Relaxed structures: Fm-3m NaCl(100) on Fdd2 Ba3P4(010)

6 cells of NaCl(100) on 2 of Ba3P4(010), with [01-1] along [101]; the film is strained by +3.8% and −4.5% in the plane and +0.4% along its normal. The learned potential PET-MAD placed the film on the substrate, for up to three pairs of terminations. DFT then relaxed up to 6 Å on each side of the interface, with the rest of the substrate held and the rest of the film rigid, and the same atoms of each slab alone.

The interface (30 Ba, 42 Cl, 42 Na and 40 P atoms), relaxed in r2SCAN+rVV10:
154
Lattice="3.0919 7.4118 0 -9.2758 7.4118 0 0 0 56" pbc="T T F"
Ba -4.43 3.88 7.593
Ba -7.522 11.292 7.593
P -1.358 5.068 7.661
P -4.45 12.479 7.661
P -6.206 8.542 8.937
P -0.022 8.542 8.937
P -6.222 6.246 8.992
P -0.038 6.246 8.992
Ba -3.05 7.273 9.223
Ba -6.142 14.685 9.223
P -7.563 9.699 10.335
P -1.379 9.699 10.335
Ba -1.422 3.569 10.536
Ba -4.514 10.981 10.536
Ba -6.131 7.348 12.089
Ba 0.053 7.348 12.089
P -2.956 5.961 12.194
P -6.048 13.373 12.194
P -1.584 4.859 13.543
P -4.676 12.271 13.543
Ba -4.635 3.706 13.6
Ba -7.727 11.118 13.6
P -1.584 2.552 13.656
P -4.676 9.964 13.656
P -6.054 8.847 14.993
P 0.13 8.847 14.993
Ba -9.222 7.49 15.077
Ba -3.039 7.49 15.077
Ba -1.493 3.784 16.676
Ba -4.585 11.195 16.676
P -4.508 5.141 16.761
P 1.676 5.141 16.761
P -3.13 6.258 18.098
P -6.222 13.67 18.098
P -0.038 1.154 18.21
Ba -6.181 7.412 18.154
Ba 0.003 7.412 18.154
P -3.13 8.565 18.21
P -1.416 2.271 19.547
P -4.508 9.683 19.547
Ba -7.677 11.04 19.631
Ba -1.493 11.04 19.631
Ba -3.039 7.334 21.231
Ba -6.13 14.746 21.231
P -6.054 5.977 21.315
P 0.13 5.977 21.315
Ba -1.543 3.706 22.708
P -4.676 4.859 22.652
P 1.508 4.859 22.652
Ba -4.635 11.118 22.708
P -7.768 9.964 22.765
P -1.584 9.964 22.765
P 0.132 1.441 24.102
P -2.979 8.858 24.102
Ba -6.131 7.462 24.237
Ba 0.044 7.475 24.183
Ba -4.518 3.815 25.791
Ba -7.59 11.254 25.755
P -1.356 5.137 25.936
P -4.44 12.544 26.011
Ba 0.057 0.15 27.091
Ba -3.025 7.528 27.128
P 0.018 8.597 27.218
P 0.039 6.313 27.277
P -6.172 6.283 27.407
P -6.19 8.579 27.365
P -1.293 9.701 28.628
P -7.577 9.815 28.588
Ba -1.263 3.618 28.743
Ba -4.441 10.966 28.774
Na -1.243 7.994 31.018
Cl -0.329 5.306 31.435
Cl -3.843 6.582 31.428
Cl -1.716 1.767 31.536
Na 0.991 2.865 31.524
Cl -5.827 11.645 31.631
Na 2.24 6.638 31.706
Na -3.201 3.993 31.754
Na -6.346 5.489 31.832
Cl -7.553 7.755 31.842
Na -5.092 8.932 31.817
Cl -2.641 10.324 31.771
Na -0.307 5.383 34.329
Na -1.797 1.693 34.384
Cl 0.784 2.948 34.411
Cl -2.877 4.143 34.44
Na -3.795 6.654 34.399
Cl -1.272 7.866 34.37
Na -5.909 11.58 34.449
Cl -6.405 5.399 34.53
Cl 2.263 6.607 34.456
Na -7.535 7.847 34.517
Cl -4.947 9.068 34.506
Na -2.379 10.286 34.489
Cl -1.815 1.683 37.24
Na 0.762 2.918 37.24
Na -2.846 4.153 37.24
Na -6.453 5.389 37.24
Cl -0.269 5.389 37.24
Cl -3.876 6.624 37.24
Na 2.308 6.624 37.24
Cl -7.484 7.859 37.24
Na -1.3 7.859 37.24
Na -4.907 9.095 37.24
Cl -2.33 10.33 37.24
Cl -5.938 11.565 37.24
Na -1.815 1.683 40.028
Cl 0.762 2.918 40.028
Cl -2.846 4.153 40.028
Cl -6.453 5.389 40.028
Na -0.269 5.389 40.028
Na -3.876 6.624 40.028
Cl 2.308 6.624 40.028
Na -7.484 7.859 40.028
Cl -1.3 7.859 40.028
Cl -4.907 9.095 40.028
Na -2.33 10.33 40.028
Na -5.938 11.565 40.028
Cl -1.815 1.683 42.815
Na 0.762 2.918 42.815
Na -2.846 4.153 42.815
Na -6.453 5.389 42.815
Cl -0.269 5.389 42.815
Cl -3.876 6.624 42.815
Na 2.308 6.624 42.815
Cl -7.484 7.859 42.815
Na -1.3 7.859 42.815
Na -4.907 9.095 42.815
Cl -2.33 10.33 42.815
Cl -5.938 11.565 42.815
Na -1.804 1.69 45.621
Cl 0.76 2.918 45.587
Cl -2.848 4.153 45.587
Cl -6.455 5.388 45.587
Na -0.258 5.395 45.621
Na -3.865 6.631 45.621
Cl 2.305 6.624 45.587
Na -7.472 7.866 45.621
Cl -1.302 7.859 45.587
Cl -4.909 9.094 45.587
Na -2.319 10.337 45.621
Na -5.926 11.572 45.621
Na 0.764 2.919 48.332
Na -2.844 4.154 48.332
Na -6.451 5.39 48.332
Na 2.31 6.625 48.332
Na -1.298 7.86 48.332
Na -4.905 9.096 48.332
Cl -1.814 1.682 48.44
Cl -0.268 5.388 48.44
Cl -3.876 6.624 48.44
Cl -7.483 7.859 48.44
Cl -2.33 10.329 48.44
Cl -5.937 11.565 48.44

The strained slab of Fm-3m NaCl(100) alone (42 Cl and 42 Na atoms), relaxed in r2SCAN+rVV10:
84
Lattice="3.0919 7.4118 0 -9.2758 7.4118 0 0 0 30.24" pbc="T T F"
Cl -1.774 1.693 6.713
Cl -0.228 5.402 6.713
Cl -3.84 6.635 6.708
Cl -7.447 7.871 6.712
Cl -2.289 10.342 6.711
Cl -5.895 11.574 6.715
Na 0.8 2.931 6.824
Na -2.804 4.165 6.82
Na -6.408 5.404 6.823
Na 2.347 6.632 6.821
Na -1.258 7.872 6.821
Na -4.865 9.111 6.821
Na -1.781 1.695 9.518
Na -0.234 5.404 9.524
Na -3.84 6.64 9.516
Na -7.454 7.878 9.517
Na -2.293 10.349 9.518
Na -5.899 11.581 9.521
Cl 0.797 2.935 9.56
Cl -2.809 4.168 9.558
Cl -6.416 5.405 9.559
Cl 2.341 6.637 9.559
Cl -1.266 7.874 9.558
Cl -4.873 9.108 9.556
Cl -1.78 1.698 12.332
Na 0.796 2.933 12.332
Na -2.811 4.168 12.332
Na -6.418 5.403 12.332
Cl -0.234 5.403 12.332
Cl -3.842 6.639 12.332
Na 2.342 6.639 12.332
Cl -7.449 7.874 12.332
Na -1.265 7.874 12.332
Na -4.872 9.109 12.332
Cl -2.296 10.345 12.332
Cl -5.903 11.58 12.332
Na -1.78 1.698 15.119
Cl 0.796 2.933 15.119
Cl -2.811 4.168 15.119
Cl -6.418 5.403 15.119
Na -0.234 5.403 15.119
Na -3.842 6.639 15.119
Cl 2.342 6.639 15.119
Na -7.449 7.874 15.119
Cl -1.265 7.874 15.119
Cl -4.872 9.109 15.119
Na -2.296 10.345 15.119
Na -5.903 11.58 15.119
Cl -1.78 1.698 17.907
Na 0.796 2.933 17.907
Na -2.811 4.168 17.907
Na -6.418 5.403 17.907
Cl -0.234 5.403 17.907
Cl -3.842 6.639 17.907
Na 2.342 6.639 17.907
Cl -7.449 7.874 17.907
Na -1.265 7.874 17.907
Na -4.872 9.109 17.907
Cl -2.296 10.345 17.907
Cl -5.903 11.58 17.907
Na -1.769 1.704 20.712
Cl 0.794 2.933 20.679
Cl -2.813 4.168 20.679
Cl -6.42 5.403 20.679
Na -0.223 5.41 20.712
Na -3.83 6.645 20.712
Cl 2.34 6.638 20.679
Na -7.438 7.881 20.712
Cl -1.267 7.874 20.679
Cl -4.874 9.109 20.679
Na -2.284 10.351 20.712
Na -5.891 11.587 20.712
Na 0.798 2.934 23.424
Na -2.809 4.169 23.424
Na -6.416 5.404 23.424
Na 2.344 6.64 23.424
Na -1.263 7.875 23.424
Na -4.87 9.11 23.424
Cl -1.78 1.697 23.532
Cl -0.234 5.403 23.532
Cl -3.841 6.638 23.532
Cl -7.448 7.874 23.532
Cl -2.295 10.344 23.532
Cl -5.902 11.58 23.532
